Relaxed crystal structures

FeTiSiO5 (Cc), relaxed in r2SCAN+U:
{"group": "Cc", "cell": {"a": 7.588, "b": 7.584, "c": 7.427, "beta": 121.02}, "sites": [["Fe", "4a", 0, 0.0012, 0], ["Ti", "4a", 0.2639, 0.2554, 0.0174], ["Si", "4a", -0.0002, 0.3771, 0.2523], ["O", "4a", -0.0014, 0.8461, 0.2523], ["O", "4a", 0.0799, 0.2513, 0.1321], ["O", "4a", 0.9197, 0.2499, 0.3709], ["O", "4a", 0.8109, 0.5042, 0.092], ["O", "4a", 0.1905, 0.5015, 0.414]]}

Fe6AlTi4O16(AsO4) (C2), relaxed in r2SCAN+U:
{"group": "C2", "cell": {"a": 7.772, "b": 7.731, "c": 13.312, "beta": 91.81}, "sites": [["Fe", "4c", 0.8863, -0.0291, 0.0977], ["Fe", "4c", 0.6122, 0, 0.3814], ["Fe", "4c", 0.8762, 0.2651, 0.3816], ["Ti", "4c", 0.6447, 0.222, 0.1417], ["Ti", "4c", 0.7379, 0.6306, 0.2464], ["Al", "2a", 0, 0.3601, 0], ["As", "2b", 0, 0.8798, 0.5], ["O", "2a", 0, 0.845, 0], ["O", "2b", 0, 0.3553, 0.5], ["O", "4c", 0.729, 0.1525, 0.2588], ["O", "4c", 0.8673, 0.2253, 0.0729], ["O", "4c", 0.1334, 0.4904, 0.0793], ["O", "4c", 0.8962, 0.7471, 0.1724], ["O", "4c", 0.6255, 0.4764, 0.1626], ["O", "4c", 0.8521, 0.511, 0.3407], ["O", "4c", 0.5921, 0.7734, 0.3061], ["O", "4c", 0.6358, 0.247, 0.4409], ["O", "4c", 0.3823, 0.503, 0.4189]]}

Fe3Ti2SiO10 (P1), relaxed in r2SCAN+U:
{"group": "P1", "cell": {"a": 5.446, "b": 5.476, "c": 12.913, "alpha": 88.06, "beta": 89.76, "gamma": 89.76}, "sites": [["Fe", "1a", 0, 0, 0], ["Fe", "1a", 0.0016, 0.4866, 0.4909], ["Fe", "1a", 0.2561, 0.7834, 0.7814], ["Fe", "1a", 0.2591, 0.2729, 0.7467], ["Fe", "1a", 0.5094, 0.9979, 0.0011], ["Fe", "1a", 0.7661, 0.242, 0.2458], ["Ti", "1a", 0.2644, 0.4938, 0.1247], ["Ti", "1a", 0.4882, 0.4874, 0.5019], ["Ti", "1a", 0.7556, 0.9797, 0.6267], ["Ti", "1a", 0.759, 0.7472, 0.2583], ["Si", "1a", 0.2616, 0.9957, 0.3716], ["Si", "1a", 0.7549, 0.5099, 0.874], ["O", "1a", 0.003, 0.9873, 0.3076], ["O", "1a", 0.0072, 0.5155, 0.803], ["O", "1a", 0.0208, 0.5272, 0.2167], ["O", "1a", 0.037, 0.006, 0.7003], ["O", "1a", 0.2496, 0.036, 0.8799], ["O", "1a", 0.2534, 0.1997, 0.0654], ["O", "1a", 0.2531, 0.7411, 0.03], ["O", "1a", 0.2656, 0.2554, 0.4294], ["O", "1a", 0.2694, 0.7567, 0.4502], ["O", "1a", 0.2797, 0.4582, 0.6159], ["O", "1a", 0.4993, 0.5149, 0.8067], ["O", "1a", 0.5001, 0.9826, 0.2952], ["O", "1a", 0.501, 0.0065, 0.7145], ["O", "1a", 0.5576, 0.5162, 0.1848], ["O", "1a", 0.7206, 0.5446, 0.374], ["O", "1a", 0.7275, 0.2272, 0.5313], ["O", "1a", 0.7386, 0.6896, 0.5652], ["O", "1a", 0.7542, 0.2579, 0.9454], ["O", "1a", 0.7546, 0.763, 0.9377], ["O", "1a", 0.7603, 0.9814, 0.119]]}

CrTiSiO5 (C2/c), relaxed in r2SCAN+U:
{"group": "C2/c", "cell": {"a": 7.597, "b": 7.558, "c": 7.325, "beta": 121.12}, "sites": [["Cr", "4c", 0.25, 0.25, 0], ["Ti", "4a", 0, 0, 0], ["Si", "4e", 0, 0.377, 0.25], ["O", "4e", 0, 0.8676, 0.25], ["O", "8f", 0.0661, 0.2468, 0.1193], ["O", "8f", 0.1953, 0.4987, 0.9009]]}

Cr2Ti3SiO10 (C2), relaxed in r2SCAN+U:
{"group": "C2", "cell": {"a": 7.759, "b": 7.701, "c": 7.448, "beta": 121.74}, "sites": [["Cr", "4c", 0.7496, 0.25, 0.2428], ["Ti", "4c", 0.9976, 0.004, 0.2431], ["Ti", "2b", 0, 0.6279, 0.5], ["Si", "2a", 0, 0.3779, 0], ["O", "2a", 0, 0.8626, 0], ["O", "2b", 0, 0.1346, 0.5], ["O", "4c", 0.934, 0.2468, 0.1265], ["O", "4c", 0.1944, 0.5006, 0.1501], ["O", "4c", 0.0836, 0.7697, 0.3687], ["O", "4c", 0.7924, 0.4953, 0.319]]}

Cr2Ti3SiO10 (C2), relaxed in HSE06:
{"group": "C2", "cell": {"a": 7.719, "b": 7.673, "c": 7.439, "beta": 121.47}, "sites": [["Cr", "4c", 0.7484, 0.25, 0.2422], ["Ti", "4c", 0.9966, 0.0042, 0.2436], ["Ti", "2b", 0, 0.6266, 0.5], ["Si", "2a", 0, 0.378, 0], ["O", "2a", 0, 0.865, 0], ["O", "2b", 0, 0.1331, 0.5], ["O", "4c", 0.9351, 0.2478, 0.1287], ["O", "4c", 0.1945, 0.5017, 0.1478], ["O", "4c", 0.0773, 0.7663, 0.3628], ["O", "4c", 0.7916, 0.4939, 0.3251]]}

Cr4Ti5Si3O20 (C2), relaxed in r2SCAN+U:
{"group": "C2", "cell": {"a": 7.673, "b": 7.626, "c": 14.774, "beta": 121.42}, "sites": [["Cr", "4c", 0.7493, 0.25, 0.3693], ["Cr", "4c", 0.2489, 0.2486, 0.123], ["Ti", "4c", 0.9973, 0.004, 0.37], ["Ti", "4c", -0.001, -0.0015, 0.1235], ["Ti", "2b", 0, 0.6279, 0.5], ["Si", "4c", -0.0007, 0.3769, 0.2464], ["Si", "2a", 0, 0.6217, 0], ["O", "2b", 0, 0.1359, 0.5], ["O", "2a", 0, 0.1295, 0], ["O", "4c", -0.0057, 0.8641, 0.2457], ["O", "4c", 0.0871, 0.7704, 0.4351], ["O", "4c", 0.7926, 0.4971, 0.4057], ["O", "4c", 0.9328, 0.2454, 0.3103], ["O", "4c", 0.1943, 0.4994, 0.3236], ["O", "4c", 0.0646, 0.2468, 0.1817], ["O", "4c", 0.8042, 0.5012, 0.1731], ["O", "4c", 0.9345, 0.7518, 0.0647], ["O", "4c", 0.1949, 0.4969, 0.0736]]}

FeCrTi2Si2O10 (C2), relaxed in r2SCAN+U:
{"group": "C2", "cell": {"a": 7.593, "b": 7.573, "c": 14.746, "beta": 121.27}, "sites": [["Fe", "4c", 0.9998, 0, 0.3741], ["Cr", "4c", 0.2505, 0.248, 0.124], ["Ti", "4c", 0.7498, 0.2509, 0.3739], ["Ti", "4c", -0.0001, -0.0009, 0.1241], ["Si", "2b", 0, 0.6234, 0.5], ["Si", "4c", -0.0015, 0.3757, 0.2482], ["Si", "2a", 0, 0.6224, 0], ["O", "2b", 0, 0.1551, 0.5], ["O", "2a", 0, 0.1342, 0], ["O", "4c", 0.0066, 0.8562, 0.2477], ["O", "4c", 0.0763, 0.7485, 0.4378], ["O", "4c", 0.8097, 0.4972, 0.4201], ["O", "4c", 0.9243, 0.2509, 0.3112], ["O", "4c", 0.1882, 0.5041, 0.326], ["O", "4c", 0.072, 0.244, 0.1871], ["O", "4c", 0.8029, 0.4978, 0.1689], ["O", "4c", 0.9286, 0.7538, 0.062], ["O", "4c", 0.1955, 0.4987, 0.0773]]}

Cr4Ti5Si3O20 (P1), relaxed in r2SCAN+U:
{"group": "P1", "cell": {"a": 7.438, "b": 8.332, "c": 5.851, "alpha": 91.17, "beta": 101.42, "gamma": 105.21}, "sites": [["Cr", "1a", 0.3254, 0.704, 0.4582], ["Cr", "1a", 0.6828, 0.3075, 0.5488], ["Cr", "1a", 0.3057, 0.7003, 0.9625], ["Cr", "1a", 0.7033, 0.3129, 0.055], ["Ti", "1a", 0.1051, 0.3894, 0.6407], ["Ti", "1a", 0.8978, 0.6283, 0.3725], ["Ti", "1a", 0.1041, 0.9207, 0.1639], ["Ti", "1a", 0.886, 0.0843, 0.8429], ["Ti", "1a", 0.3056, 0.0665, 0.7179], ["Si", "1a", 0.6965, 0.9485, 0.2934], ["Si", "1a", 0.2978, 0.343, 0.1893], ["Si", "1a", 0.704, 0.6666, 0.8209], ["O", "1a", 0.1262, 0.17, 0.1326], ["O", "1a", 0.8752, 0.8398, 0.8689], ["O", "1a", 0.1245, 0.6822, 0.1804], ["O", "1a", 0.8787, 0.3268, 0.8311], ["O", "1a", 0.2815, 0.455, 0.9623], ["O", "1a", 0.7251, 0.5573, 0.0505], ["O", "1a", 0.2872, 0.9307, 0.9561], ["O", "1a", 0.7104, 0.0689, 0.0738], ["O", "1a", 0.0985, 0.1484, 0.6638], ["O", "1a", 0.8818, 0.8699, 0.3316], ["O", "1a", 0.1256, 0.6423, 0.6433], ["O", "1a", 0.8827, 0.3763, 0.3671], ["O", "1a", 0.288, 0.4531, 0.4185], ["O", "1a", 0.7171, 0.5575, 0.5923], ["O", "1a", 0.2979, 0.9366, 0.4672], ["O", "1a", 0.7032, 0.0654, 0.5237], ["O", "1a", 0.5008, 0.292, 0.2421], ["O", "1a", 0.5026, 0.7189, 0.7684], ["O", "1a", 0.5109, 0.2502, 0.7647], ["O", "1a", 0.5108, 0.7831, 0.2497]]}

Cr4Ti5Si3O20 (P1), relaxed in r2SCAN+U:
{"group": "P1", "cell": {"a": 7.525, "b": 8.281, "c": 5.834, "alpha": 90.73, "beta": 101.17, "gamma": 105.63}, "sites": [["Ti", "1a", 0.3254, 0.704, 0.478], ["Ti", "1a", 0.6661, 0.3034, 0.5626], ["Ti", "1a", 0.3089, 0.6999, 0.983], ["Ti", "1a", 0.6939, 0.3078, 0.073], ["Cr", "1a", 0.0849, 0.3905, 0.6611], ["Cr", "1a", 0.8995, 0.6239, 0.3839], ["Cr", "1a", 0.0924, 0.9129, 0.1794], ["Cr", "1a", 0.8849, 0.0901, 0.8674], ["Ti", "1a", 0.2768, 0.0627, 0.7272], ["Si", "1a", 0.7091, 0.9464, 0.3248], ["Si", "1a", 0.2745, 0.3328, 0.2068], ["Si", "1a", 0.7146, 0.6737, 0.8395], ["O", "1a", 0.1049, 0.156, 0.1457], ["O", "1a", 0.8844, 0.8503, 0.8904], ["O", "1a", 0.1067, 0.6836, 0.2015], ["O", "1a", 0.879, 0.3224, 0.8464], ["O", "1a", 0.264, 0.4477, 0.9795], ["O", "1a", 0.7244, 0.5637, 0.0692], ["O", "1a", 0.2751, 0.9306, 0.9738], ["O", "1a", 0.7166, 0.0637, 0.1014], ["O", "1a", 0.0795, 0.153, 0.6769], ["O", "1a", 0.888, 0.8638, 0.3648], ["O", "1a", 0.1134, 0.632, 0.6619], ["O", "1a", 0.8789, 0.3811, 0.3814], ["O", "1a", 0.2669, 0.4408, 0.4405], ["O", "1a", 0.7203, 0.5624, 0.6065], ["O", "1a", 0.2828, 0.9416, 0.4713], ["O", "1a", 0.7035, 0.0606, 0.555], ["O", "1a", 0.4773, 0.2875, 0.2593], ["O", "1a", 0.511, 0.7179, 0.7854], ["O", "1a", 0.4918, 0.2377, 0.7829], ["O", "1a", 0.5162, 0.7887, 0.2757]]}
